Relaxed structures from a DFT study of these cases:
- a 2-atom Pd cluster on W(110)
- a single Pd adatom on W(110)
- a 3-atom Pd cluster on W(110)
- a 4-atom Pd cluster on W(110)
- a 5-atom Pd cluster on W(110)
- a 6-atom Pd cluster on W(110)

They can include metastable forms and reference structures, such as a clean host or a free molecule. Learned potentials proposed many of the starting structures, and made any amorphous part.

A slab (Pd5W96), relaxed in r2SCAN+rVV10 with the first 48 atoms held:
101
Lattice="10.9521 -7.7443 0 7.3014 10.3257 0 0 0 25.2" pbc="T T F"
W 7.301 -5.163 2
W 10.039 -5.163 2
W 3.651 -2.581 2
W 6.389 -2.581 2
W 9.127 -2.581 2
W 11.865 -2.581 2
W 0 0 2
W 2.738 0 2
W 5.476 0 2
W 8.214 0 2
W 10.952 0 2
W 13.69 0 2
W 1.825 2.581 2
W 4.563 2.581 2
W 7.301 2.581 2
W 10.039 2.581 2
W 12.778 2.581 2
W 15.516 2.581 2
W 3.651 5.163 2
W 6.389 5.163 2
W 9.127 5.163 2
W 11.865 5.163 2
W 5.476 7.744 2
W 8.214 7.744 2
W 9.127 -6.454 4.236
W 5.476 -3.872 4.236
W 8.214 -3.872 4.236
W 10.952 -3.872 4.236
W 1.825 -1.291 4.236
W 4.563 -1.291 4.236
W 7.301 -1.291 4.236
W 10.039 -1.291 4.236
W 12.778 -1.291 4.236
W 0.913 1.291 4.236
W 3.651 1.291 4.236
W 6.389 1.291 4.236
W 9.127 1.291 4.236
W 11.865 1.291 4.236
W 14.603 1.291 4.236
W 2.738 3.872 4.236
W 5.476 3.872 4.236
W 8.214 3.872 4.236
W 10.952 3.872 4.236
W 13.69 3.872 4.236
W 4.563 6.454 4.236
W 7.301 6.454 4.236
W 10.039 6.454 4.236
W 6.389 9.035 4.236
W 3.663 5.18 6.443
W 5.464 7.727 6.443
W 7.317 -5.166 6.498
W 10.048 -5.169 6.516
W 3.642 -2.568 6.498
W 6.389 -2.581 6.502
W 9.135 -2.595 6.498
W 11.872 -2.57 6.462
W 2.73 0.006 6.516
W 5.461 0.003 6.498
W 8.206 -0.011 6.483
W 10.945 0.002 6.475
W 13.678 0.009 6.467
W 1.833 2.592 6.488
W 4.572 2.592 6.463
W 7.306 2.575 6.475
W 10.039 2.581 6.474
W 12.773 2.588 6.475
W 15.507 2.571 6.463
W 6.401 5.154 6.467
W 9.134 5.16 6.475
W 11.872 5.174 6.483
W 8.207 7.733 6.463
W 7.294 10.315 6.488
W 5.483 -3.863 8.645
W 7.295 -1.3 8.645
W 10.045 -1.285 8.64
W 12.776 -1.259 8.627
W 6.392 1.298 8.64
W 9.121 1.283 8.638
W 11.846 1.304 8.644
W 14.572 1.282 8.627
W 5.506 3.881 8.627
W 8.233 3.859 8.644
W 10.958 3.88 8.638
W 13.687 3.865 8.64
W 2.818 3.986 8.605
W 7.303 6.422 8.627
W 10.033 6.448 8.64
W 4.563 6.454 8.612
W 6.308 8.921 8.605
W 8.27 -3.912 8.706
W 11.02 -3.807 8.709
W 4.507 -1.251 8.707
W 0.912 1.291 8.73
W 3.689 1.376 8.709
W 16.39 3.786 8.709
W 9.059 8.97 8.709
Pd 1.959 2.761 10.607
Pd 7.176 10.14 10.608
Pd 10.122 -5.222 10.666
Pd 2.662 0.054 10.666
Pd 0.915 1.289 12.476

A slab (Pd5W96), relaxed in RPBE with the first 48 atoms held:
101
Lattice="11.0765 -7.8323 0 7.3843 10.443 0 0 0 25.4863" pbc="T T F"
W 7.384 -5.222 2.023
W 10.153 -5.222 2.023
W 3.692 -2.61 2.023
W 6.462 -2.61 2.023
W 9.231 -2.61 2.023
W 12 -2.61 2.023
W 0 0 2.023
W 2.769 0 2.023
W 5.538 0 2.023
W 8.307 0 2.023
W 11.076 0 2.023
W 13.846 0 2.023
W 1.846 2.61 2.023
W 4.615 2.61 2.023
W 7.384 2.61 2.023
W 10.153 2.61 2.023
W 12.923 2.61 2.023
W 15.692 2.61 2.023
W 3.693 5.222 2.023
W 6.462 5.222 2.023
W 9.231 5.222 2.023
W 12 5.222 2.023
W 5.538 7.832 2.023
W 8.307 7.832 2.023
W 9.231 -6.527 4.284
W 5.538 -3.916 4.284
W 8.307 -3.916 4.284
W 11.076 -3.916 4.284
W 1.846 -1.306 4.284
W 4.615 -1.306 4.284
W 7.384 -1.306 4.284
W 10.153 -1.306 4.284
W 12.923 -1.306 4.284
W 0.923 1.306 4.284
W 3.692 1.306 4.284
W 6.462 1.306 4.284
W 9.231 1.306 4.284
W 12 1.306 4.284
W 14.769 1.306 4.284
W 2.769 3.916 4.284
W 5.538 3.916 4.284
W 8.307 3.916 4.284
W 11.076 3.916 4.284
W 13.846 3.916 4.284
W 4.615 6.527 4.284
W 7.384 6.527 4.284
W 10.153 6.527 4.284
W 6.462 9.138 4.284
W 10.154 -5.222 6.54
W 6.439 -2.627 6.524
W 9.208 -2.621 6.529
W 11.971 -2.615 6.537
W 14.742 -2.618 6.543
W 0.023 0.01 6.529
W 2.791 0.016 6.524
W 1.849 2.615 6.543
W 10.177 2.62 6.546
W 12.949 2.618 6.543
W 15.72 2.615 6.537
W 6.438 5.212 6.545
W 14.766 5.217 6.543
W 5.555 0 6.555
W 8.319 0.001 6.577
W 11.08 0.005 6.59
W 13.846 0 6.593
W 4.626 2.606 6.552
W 7.399 2.605 6.563
W 9.216 5.228 6.563
W 11.989 5.226 6.552
W 5.535 7.828 6.59
W 8.296 7.831 6.577
W 11.06 7.832 6.555
W 9.266 -6.521 8.717
W 8.281 -3.932 8.712
W 11.041 -3.923 8.717
W 13.817 -3.926 8.719
W 7.329 -1.375 8.749
W 4.615 -1.305 8.73
W 1.902 -1.235 8.748
W 0.95 1.32 8.713
W 3.722 1.305 8.721
W 5.525 3.899 8.721
W 8.307 3.916 8.724
W 11.09 3.933 8.721
W 13.875 3.926 8.719
W 12.894 6.527 8.721
W 10.066 -1.376 8.789
W 12.817 -1.372 8.794
W 15.603 -1.373 8.797
W 6.49 1.302 8.78
W 9.311 1.353 8.805
W 12.089 1.373 8.797
W 14.874 1.372 8.795
W 7.302 6.479 8.803
W 10.126 6.53 8.78
W 6.55 9.208 8.79
Pd 8.134 0.044 10.76
Pd 11.009 0.033 10.78
Pd 13.839 0.004 10.769
Pd 5.593 7.808 10.78
Pd 8.473 7.788 10.758

A slab (Pd5W96), relaxed in PBEsol with the first 48 atoms held:
101
Lattice="10.9275 -7.7269 0 7.285 10.3025 0 0 0 25.1433" pbc="T T F"
W 7.285 -5.151 1.995
W 10.017 -5.151 1.995
W 3.643 -2.575 1.995
W 6.375 -2.575 1.995
W 9.106 -2.575 1.995
W 11.838 -2.575 1.995
W 0 0 1.995
W 2.732 0 1.995
W 5.464 0 1.995
W 8.195 0 1.995
W 10.927 0 1.995
W 13.659 0 1.995
W 1.821 2.575 1.995
W 4.553 2.575 1.995
W 7.285 2.575 1.995
W 10.017 2.575 1.995
W 12.749 2.575 1.995
W 15.481 2.575 1.995
W 3.643 5.151 1.995
W 6.375 5.151 1.995
W 9.106 5.151 1.995
W 11.838 5.151 1.995
W 5.464 7.727 1.995
W 8.195 7.727 1.995
W 9.106 -6.439 4.227
W 5.464 -3.863 4.227
W 8.195 -3.863 4.227
W 10.927 -3.863 4.227
W 1.821 -1.288 4.227
W 4.553 -1.288 4.227
W 7.285 -1.288 4.227
W 10.017 -1.288 4.227
W 12.749 -1.288 4.227
W 0.911 1.288 4.227
W 3.643 1.288 4.227
W 6.375 1.288 4.227
W 9.106 1.288 4.227
W 11.838 1.288 4.227
W 14.57 1.288 4.227
W 2.732 3.863 4.227
W 5.464 3.863 4.227
W 8.195 3.863 4.227
W 10.927 3.863 4.227
W 13.659 3.863 4.227
W 4.553 6.439 4.227
W 7.285 6.44 4.227
W 10.017 6.44 4.227
W 6.375 9.015 4.227
W 10.017 -5.151 6.45
W 6.351 -2.592 6.431
W 9.084 -2.587 6.437
W 11.811 -2.581 6.445
W 0.022 0.012 6.438
W 2.755 0.016 6.431
W 15.508 2.581 6.445
W 14.544 -2.584 6.45
W 5.48 0 6.463
W 8.208 0 6.485
W 10.932 0.005 6.497
W 13.659 0 6.501
W 1.825 2.58 6.452
W 4.564 2.571 6.461
W 7.3 2.569 6.473
W 10.04 2.588 6.452
W 12.775 2.584 6.45
W 6.351 5.139 6.452
W 14.567 5.147 6.452
W 9.091 5.158 6.473
W 11.827 5.157 6.461
W 5.459 7.722 6.498
W 8.184 7.726 6.486
W 10.911 7.727 6.463
W 9.142 -6.431 8.602
W 8.168 -3.881 8.599
W 10.892 -3.871 8.602
W 13.63 -3.875 8.605
W 7.219 -1.365 8.624
W 4.554 -1.288 8.619
W 1.889 -1.21 8.625
W 0.939 1.306 8.599
W 3.676 1.289 8.604
W 5.45 3.841 8.607
W 8.196 3.863 8.614
W 10.941 3.886 8.607
W 13.689 3.875 8.605
W 12.715 6.438 8.604
W 9.922 -1.361 8.668
W 12.637 -1.359 8.674
W 15.383 -1.362 8.677
W 6.413 1.277 8.663
W 9.199 1.346 8.679
W 11.936 1.362 8.677
W 14.682 1.359 8.674
W 7.192 6.381 8.679
W 9.977 6.452 8.663
W 6.471 9.088 8.669
Pd 8.12 -0.01 10.569
Pd 10.904 0.013 10.601
Pd 13.652 0.005 10.59
Pd 5.472 7.723 10.601
Pd 8.256 7.745 10.568

A slab (Pd5W96), relaxed in RPBE with the first 48 atoms held:
101
Lattice="11.0765 -7.8323 0 7.3843 10.443 0 0 0 25.4863" pbc="T T F"
W 7.384 -5.222 2.023
W 10.153 -5.222 2.023
W 3.692 -2.61 2.023
W 6.462 -2.61 2.023
W 9.231 -2.61 2.023
W 12 -2.61 2.023
W 0 0 2.023
W 2.769 0 2.023
W 5.538 0 2.023
W 8.307 0 2.023
W 11.076 0 2.023
W 13.846 0 2.023
W 1.846 2.61 2.023
W 4.615 2.61 2.023
W 7.384 2.61 2.023
W 10.153 2.61 2.023
W 12.923 2.61 2.023
W 15.692 2.61 2.023
W 3.693 5.222 2.023
W 6.462 5.222 2.023
W 9.231 5.222 2.023
W 12 5.222 2.023
W 5.538 7.832 2.023
W 8.307 7.832 2.023
W 9.231 -6.527 4.284
W 5.538 -3.916 4.284
W 8.307 -3.916 4.284
W 11.076 -3.916 4.284
W 1.846 -1.306 4.284
W 4.615 -1.306 4.284
W 7.384 -1.306 4.284
W 10.153 -1.306 4.284
W 12.923 -1.306 4.284
W 0.923 1.306 4.284
W 3.692 1.306 4.284
W 6.462 1.306 4.284
W 9.231 1.306 4.284
W 12 1.306 4.284
W 14.769 1.306 4.284
W 2.769 3.916 4.284
W 5.538 3.916 4.284
W 8.307 3.916 4.284
W 11.076 3.916 4.284
W 13.846 3.916 4.284
W 4.615 6.527 4.284
W 7.384 6.527 4.284
W 10.153 6.527 4.284
W 6.462 9.138 4.284
W 12.008 -2.6 6.534
W 11.069 0.002 6.547
W 13.834 0.009 6.539
W 4.623 2.622 6.534
W 7.389 2.604 6.547
W 10.154 2.611 6.546
W 12.918 2.617 6.547
W 15.684 2.599 6.534
W 3.704 5.239 6.513
W 6.473 5.213 6.539
W 9.238 5.22 6.547
W 5.526 7.815 6.513
W 8.299 7.822 6.534
W 7.401 -5.226 6.572
W 10.164 -5.229 6.594
W 3.683 -2.596 6.572
W 6.461 -2.611 6.574
W 9.24 -2.625 6.572
W 2.759 0.007 6.594
W 5.521 0.004 6.572
W 8.299 -0.012 6.555
W 1.854 2.622 6.564
W 12.008 5.233 6.555
W 7.377 10.432 6.564
W 5.544 -3.908 8.734
W 7.378 -1.313 8.734
W 10.161 -1.298 8.73
W 12.922 -1.273 8.716
W 6.465 1.315 8.73
W 9.225 1.298 8.729
W 11.981 1.318 8.734
W 14.738 1.295 8.716
W 5.569 3.926 8.716
W 8.325 3.903 8.734
W 11.081 3.923 8.729
W 13.842 3.906 8.73
W 2.849 4.029 8.701
W 4.615 6.527 8.7
W 7.385 6.495 8.716
W 10.145 6.52 8.73
W 6.382 9.025 8.701
W 8.361 -3.954 8.797
W 11.146 -3.851 8.805
W 4.562 -1.268 8.797
W 0.923 1.306 8.839
W 3.731 1.393 8.805
W 16.576 3.829 8.805
W 9.161 9.072 8.805
Pd 10.197 -5.253 10.804
Pd 2.73 0.027 10.805
Pd 1.979 2.793 10.752
Pd 7.257 10.257 10.752
Pd 0.925 1.304 12.686

A slab (Pd5W96), relaxed in PBEsol with the first 48 atoms held:
101
Lattice="10.9275 -7.7269 0 7.285 10.3025 0 0 0 25.1433" pbc="T T F"
W 7.285 -5.151 1.995
W 10.017 -5.151 1.995
W 3.643 -2.575 1.995
W 6.375 -2.575 1.995
W 9.106 -2.575 1.995
W 11.838 -2.575 1.995
W 0 0 1.995
W 2.732 0 1.995
W 5.464 0 1.995
W 8.195 0 1.995
W 10.927 0 1.995
W 13.659 0 1.995
W 1.821 2.575 1.995
W 4.553 2.575 1.995
W 7.285 2.575 1.995
W 10.017 2.575 1.995
W 12.749 2.575 1.995
W 15.481 2.575 1.995
W 3.643 5.151 1.995
W 6.375 5.151 1.995
W 9.106 5.151 1.995
W 11.838 5.151 1.995
W 5.464 7.727 1.995
W 8.195 7.727 1.995
W 9.106 -6.439 4.227
W 5.464 -3.863 4.227
W 8.195 -3.863 4.227
W 10.927 -3.863 4.227
W 1.821 -1.288 4.227
W 4.553 -1.288 4.227
W 7.285 -1.288 4.227
W 10.017 -1.288 4.227
W 12.749 -1.288 4.227
W 0.911 1.288 4.227
W 3.643 1.288 4.227
W 6.375 1.288 4.227
W 9.106 1.288 4.227
W 11.838 1.288 4.227
W 14.57 1.288 4.227
W 2.732 3.863 4.227
W 5.464 3.863 4.227
W 8.195 3.863 4.227
W 10.927 3.863 4.227
W 13.659 3.863 4.227
W 4.553 6.439 4.227
W 7.285 6.44 4.227
W 10.017 6.44 4.227
W 6.375 9.015 4.227
W 11.846 -2.563 6.442
W 13.647 0.009 6.448
W 4.562 2.588 6.442
W 15.472 2.564 6.442
W 6.387 5.143 6.448
W 3.655 5.17 6.421
W 5.451 7.709 6.421
W 8.187 7.715 6.442
W 7.301 -5.154 6.481
W 10.026 -5.158 6.502
W 3.634 -2.562 6.481
W 6.374 -2.576 6.484
W 9.114 -2.59 6.481
W 2.723 0.007 6.503
W 5.448 0.003 6.481
W 8.187 -0.012 6.464
W 10.919 0.002 6.456
W 1.83 2.588 6.471
W 7.29 2.569 6.456
W 10.017 2.576 6.454
W 12.744 2.583 6.456
W 9.114 5.149 6.456
W 11.847 5.163 6.464
W 7.276 10.29 6.471
W 5.471 -3.852 8.619
W 7.277 -1.299 8.619
W 10.023 -1.28 8.614
W 12.746 -1.252 8.601
W 6.379 1.296 8.614
W 9.101 1.28 8.611
W 11.818 1.302 8.616
W 14.536 1.278 8.601
W 8.215 3.849 8.616
W 5.498 3.873 8.601
W 10.933 3.871 8.611
W 13.654 3.855 8.614
W 2.817 3.985 8.581
W 4.553 6.439 8.584
W 7.287 6.404 8.601
W 10.011 6.432 8.614
W 6.289 8.894 8.581
W 8.257 -3.907 8.685
W 11.003 -3.792 8.682
W 4.492 -1.245 8.685
W 0.91 1.288 8.704
W 3.684 1.383 8.682
W 16.349 3.769 8.682
W 9.031 8.944 8.682
Pd 10.106 -5.214 10.624
Pd 2.648 0.059 10.624
Pd 1.952 2.754 10.57
Pd 7.161 10.12 10.571
Pd 0.912 1.287 12.426

A slab (Pd6W96), relaxed in r2SCAN+rVV10 with the first 48 atoms held:
102
Lattice="10.9521 -7.7443 0 7.3014 10.3257 0 0 0 25.2" pbc="T T F"
W 7.301 -5.163 2
W 10.039 -5.163 2
W 3.651 -2.581 2
W 6.389 -2.581 2
W 9.127 -2.581 2
W 11.865 -2.581 2
W 0 0 2
W 2.738 0 2
W 5.476 0 2
W 8.214 0 2
W 10.952 0 2
W 13.69 0 2
W 1.825 2.581 2
W 4.563 2.581 2
W 7.301 2.581 2
W 10.039 2.581 2
W 12.778 2.581 2
W 15.516 2.581 2
W 3.651 5.163 2
W 6.389 5.163 2
W 9.127 5.163 2
W 11.865 5.163 2
W 5.476 7.744 2
W 8.214 7.744 2
W 9.127 -6.454 4.236
W 5.476 -3.872 4.236
W 8.214 -3.872 4.236
W 10.952 -3.872 4.236
W 1.825 -1.291 4.236
W 4.563 -1.291 4.236
W 7.301 -1.291 4.236
W 10.039 -1.291 4.236
W 12.778 -1.291 4.236
W 0.913 1.291 4.236
W 3.651 1.291 4.236
W 6.389 1.291 4.236
W 9.127 1.291 4.236
W 11.865 1.291 4.236
W 14.603 1.291 4.236
W 2.738 3.872 4.236
W 5.476 3.872 4.236
W 8.214 3.872 4.236
W 10.952 3.872 4.236
W 13.69 3.872 4.236
W 4.563 6.454 4.236
W 7.301 6.454 4.236
W 10.039 6.454 4.236
W 6.389 9.035 4.236
W 7.326 -5.152 6.47
W 10.066 -5.156 6.468
W 6.375 -2.575 6.486
W 9.117 -2.581 6.475
W 11.863 -2.582 6.471
W 2.73 -0.002 6.511
W 5.459 -0.001 6.498
W 8.189 -0.014 6.458
W 10.929 -0.012 6.458
W 13.664 -0.007 6.463
W 16.401 -0.006 6.469
W 1.852 2.588 6.463
W 4.587 2.593 6.458
W 7.327 2.595 6.458
W 10.056 2.583 6.498
W 12.785 2.583 6.511
W 15.517 2.583 6.514
W 3.653 5.164 6.471
W 6.398 5.163 6.475
W 9.14 5.156 6.486
W 11.886 5.169 6.468
W 8.19 7.734 6.47
W 10.931 7.738 6.468
W 7.3 10.324 6.514
W 5.481 -3.862 8.627
W 8.233 -3.852 8.632
W 10.989 -3.864 8.631
W 10.001 -1.302 8.623
W 12.742 -1.301 8.626
W 15.479 -1.298 8.632
W 2.774 3.882 8.626
W 5.514 3.884 8.623
W 7.282 6.434 8.632
W 10.035 6.444 8.627
W 9.227 -6.383 8.698
W 4.475 -1.344 8.705
W 7.262 -1.288 8.675
W 9.078 1.231 8.651
W 11.783 1.214 8.694
W 14.5 1.22 8.699
W 17.24 1.22 8.698
W 1.015 1.361 8.699
W 3.731 1.368 8.694
W 6.437 1.35 8.652
W 8.254 3.869 8.675
W 11.041 3.925 8.705
W 13.783 3.938 8.7
W 9.033 8.969 8.7
Pd 0.015 -0.007 10.632
Pd 2.777 -0.018 10.646
Pd 5.58 -0.01 10.618
Pd 9.939 2.588 10.618
Pd 12.744 2.595 10.646
Pd 15.506 2.586 10.632

A slab (Pd6W96), relaxed in r2SCAN+rVV10 with the first 48 atoms held:
102
Lattice="10.9521 -7.7443 0 7.3014 10.3257 0 0 0 25.2" pbc="T T F"
W 7.301 -5.163 2
W 10.039 -5.163 2
W 3.651 -2.581 2
W 6.389 -2.581 2
W 9.127 -2.581 2
W 11.865 -2.581 2
W 0 0 2
W 2.738 0 2
W 5.476 0 2
W 8.214 0 2
W 10.952 0 2
W 13.69 0 2
W 1.825 2.581 2
W 4.563 2.581 2
W 7.301 2.581 2
W 10.039 2.581 2
W 12.778 2.581 2
W 15.516 2.581 2
W 3.651 5.163 2
W 6.389 5.163 2
W 9.127 5.163 2
W 11.865 5.163 2
W 5.476 7.744 2
W 8.214 7.744 2
W 9.127 -6.454 4.236
W 5.476 -3.872 4.236
W 8.214 -3.872 4.236
W 10.952 -3.872 4.236
W 1.825 -1.291 4.236
W 4.563 -1.291 4.236
W 7.301 -1.291 4.236
W 10.039 -1.291 4.236
W 12.778 -1.291 4.236
W 0.913 1.291 4.236
W 3.651 1.291 4.236
W 6.389 1.291 4.236
W 9.127 1.291 4.236
W 11.865 1.291 4.236
W 14.603 1.291 4.236
W 2.738 3.872 4.236
W 5.476 3.872 4.236
W 8.214 3.872 4.236
W 10.952 3.872 4.236
W 13.69 3.872 4.236
W 4.563 6.454 4.236
W 7.301 6.454 4.236
W 10.039 6.454 4.236
W 6.389 9.035 4.236
W 10.048 2.601 6.443
W 11.854 5.148 6.445
W 10.956 -7.731 6.49
W 10.035 -5.151 6.513
W 12.775 -5.161 6.509
W 6.383 -2.595 6.49
W 9.122 -2.578 6.523
W 11.861 -2.564 6.473
W 2.748 0.001 6.503
W 5.485 -0.009 6.522
W 8.22 0.006 6.49
W 10.958 0.013 6.462
W 13.695 -0.005 6.471
W 4.57 2.566 6.497
W 7.307 2.591 6.461
W 12.785 2.572 6.464
W 15.514 2.566 6.453
W 14.6 5.149 6.468
W 3.65 5.154 6.479
W 6.385 5.163 6.473
W 9.116 5.173 6.466
W 5.476 7.739 6.471
W 10.943 7.735 6.466
W 8.21 7.754 6.475
W 12.787 -1.276 8.628
W 11.891 1.302 8.628
W 14.618 1.271 8.634
W 17.335 1.289 8.637
W 9.199 1.409 8.604
W 13.684 3.829 8.618
W 2.742 3.876 8.641
W 5.49 3.87 8.636
W 8.213 3.904 8.632
W 10.945 3.879 8.614
W 12.707 6.339 8.612
W 4.561 6.446 8.64
W 10.012 6.447 8.629
W 7.291 6.463 8.643
W 9.115 9.038 8.64
W 11.861 -6.434 8.696
W 8.152 -3.949 8.732
W 10.956 -3.763 8.713
W 4.521 -1.381 8.713
W 7.297 -1.317 8.738
W 10.082 -1.199 8.709
W 3.69 1.256 8.705
W 6.455 1.353 8.708
W 16.387 3.804 8.656
Pd 10.012 -5.199 10.615
Pd 6.271 -2.772 10.626
Pd 8.363 0.151 10.6
Pd 9.066 -2.515 10.712
Pd 5.562 -0.058 10.662
Pd 7.297 -1.276 12.487

A slab (Pd6W96), relaxed in r2SCAN+rVV10 with the first 48 atoms held:
102
Lattice="10.9521 -7.7443 0 7.3014 10.3257 0 0 0 25.2" pbc="T T F"
W 7.301 -5.163 2
W 10.039 -5.163 2
W 3.651 -2.581 2
W 6.389 -2.581 2
W 9.127 -2.581 2
W 11.865 -2.581 2
W 0 0 2
W 2.738 0 2
W 5.476 0 2
W 8.214 0 2
W 10.952 0 2
W 13.69 0 2
W 1.825 2.581 2
W 4.563 2.581 2
W 7.301 2.581 2
W 10.039 2.581 2
W 12.778 2.581 2
W 15.516 2.581 2
W 3.651 5.163 2
W 6.389 5.163 2
W 9.127 5.163 2
W 11.865 5.163 2
W 5.476 7.744 2
W 8.214 7.744 2
W 9.127 -6.454 4.236
W 5.476 -3.872 4.236
W 8.214 -3.872 4.236
W 10.952 -3.872 4.236
W 1.825 -1.291 4.236
W 4.563 -1.291 4.236
W 7.301 -1.291 4.236
W 10.039 -1.291 4.236
W 12.778 -1.291 4.236
W 0.913 1.291 4.236
W 3.651 1.291 4.236
W 6.389 1.291 4.236
W 9.127 1.291 4.236
W 11.865 1.291 4.236
W 14.603 1.291 4.236
W 2.738 3.872 4.236
W 5.476 3.872 4.236
W 8.214 3.872 4.236
W 10.952 3.872 4.236
W 13.69 3.872 4.236
W 4.563 6.454 4.236
W 7.301 6.454 4.236
W 10.039 6.454 4.236
W 6.389 9.035 4.236
W 13.7 0.015 6.441
W 5.48 7.723 6.448
W 10.03 -5.174 6.492
W 12.78 -5.14 6.485
W 3.652 -2.568 6.486
W 6.402 -2.586 6.498
W 9.133 -2.588 6.516
W 11.871 -2.57 6.489
W 2.732 0.011 6.498
W 5.474 -0.001 6.5
W 8.221 -0.012 6.494
W 10.957 0.014 6.461
W 4.553 2.586 6.496
W 7.298 2.57 6.482
W 10.034 2.586 6.474
W 12.77 2.591 6.468
W 15.511 2.563 6.455
W 14.6 5.147 6.467
W 3.658 5.17 6.463
W 6.393 5.152 6.472
W 9.127 5.166 6.475
W 11.861 5.17 6.478
W 8.217 7.743 6.483
W 7.295 10.312 6.473
W 4.552 -1.274 8.644
W 12.854 -1.182 8.607
W 6.389 1.276 8.644
W 9.132 1.294 8.643
W 11.861 1.325 8.626
W 14.603 1.278 8.608
W 16.364 3.751 8.65
W 5.477 3.874 8.643
W 8.217 3.862 8.64
W 10.937 3.885 8.644
W 13.673 3.858 8.63
W 7.314 6.43 8.643
W 12.774 6.446 8.638
W 4.588 6.452 8.616
W 10.036 6.472 8.637
W 6.36 8.946 8.65
W 11.858 -6.453 8.659
W 8.174 -3.961 8.716
W 10.957 -3.88 8.731
W 13.72 -3.793 8.714
W 7.346 -1.325 8.704
W 10.102 -1.217 8.702
W 3.612 1.345 8.697
W 9.109 9.031 8.686
Pd 11.92 -2.362 10.607
Pd 18.192 2.587 10.619
Pd 9.713 -5.17 10.668
Pd 12.581 -5.078 10.695
Pd 9.115 -2.532 10.67
Pd 10.895 -3.801 12.512

A slab (Pd6W96), relaxed in RPBE with the first 48 atoms held:
102
Lattice="11.0765 -7.8323 0 7.3843 10.443 0 0 0 25.4863" pbc="T T F"
W 7.384 -5.222 2.023
W 10.153 -5.222 2.023
W 3.692 -2.61 2.023
W 6.462 -2.61 2.023
W 9.231 -2.61 2.023
W 12 -2.61 2.023
W 0 0 2.023
W 2.769 0 2.023
W 5.538 0 2.023
W 8.307 0 2.023
W 11.076 0 2.023
W 13.846 0 2.023
W 1.846 2.61 2.023
W 4.615 2.61 2.023
W 7.384 2.61 2.023
W 10.153 2.61 2.023
W 12.923 2.61 2.023
W 15.692 2.61 2.023
W 3.693 5.222 2.023
W 6.462 5.222 2.023
W 9.231 5.222 2.023
W 12 5.222 2.023
W 5.538 7.832 2.023
W 8.307 7.832 2.023
W 9.231 -6.527 4.284
W 5.538 -3.916 4.284
W 8.307 -3.916 4.284
W 11.076 -3.916 4.284
W 1.846 -1.306 4.284
W 4.615 -1.306 4.284
W 7.384 -1.306 4.284
W 10.153 -1.306 4.284
W 12.923 -1.306 4.284
W 0.923 1.306 4.284
W 3.692 1.306 4.284
W 6.462 1.306 4.284
W 9.231 1.306 4.284
W 12 1.306 4.284
W 14.769 1.306 4.284
W 2.769 3.916 4.284
W 5.538 3.916 4.284
W 8.307 3.916 4.284
W 11.076 3.916 4.284
W 13.846 3.916 4.284
W 4.615 6.527 4.284
W 7.384 6.527 4.284
W 10.153 6.527 4.284
W 6.462 9.138 4.284
W 7.411 -5.212 6.541
W 10.183 -5.216 6.54
W 9.22 -2.611 6.546
W 11.998 -2.612 6.542
W 8.281 -0.013 6.531
W 11.052 -0.012 6.53
W 13.817 -0.006 6.535
W 16.585 -0.005 6.54
W 1.875 2.617 6.535
W 4.64 2.623 6.53
W 7.411 2.625 6.531
W 3.694 5.223 6.543
W 6.471 5.221 6.546
W 12.023 5.227 6.541
W 8.281 7.823 6.542
W 11.053 7.827 6.541
W 6.446 -2.603 6.559
W 2.762 -0.002 6.589
W 5.521 -0.002 6.573
W 10.171 2.612 6.573
W 12.929 2.613 6.589
W 15.693 2.613 6.591
W 9.245 5.214 6.559
W 7.383 10.441 6.591
W 5.543 -3.908 8.715
W 8.326 -3.897 8.72
W 11.114 -3.909 8.72
W 10.115 -1.317 8.712
W 12.886 -1.315 8.716
W 15.654 -1.312 8.72
W 9.184 1.249 8.744
W 6.507 1.362 8.744
W 2.806 3.926 8.716
W 5.577 3.928 8.712
W 7.365 6.508 8.72
W 10.149 6.519 8.715
W 9.333 -6.456 8.795
W 4.53 -1.358 8.802
W 7.348 -1.304 8.769
W 11.917 1.228 8.792
W 14.663 1.235 8.797
W 17.435 1.234 8.795
W 1.028 1.376 8.796
W 3.774 1.383 8.792
W 8.343 3.915 8.769
W 11.162 3.969 8.802
W 13.94 3.983 8.796
W 9.136 9.072 8.796
Pd 0.018 -0.009 10.773
Pd 2.821 -0.027 10.784
Pd 5.668 -0.033 10.761
Pd 10.029 2.64 10.761
Pd 12.876 2.635 10.783
Pd 15.68 2.617 10.773
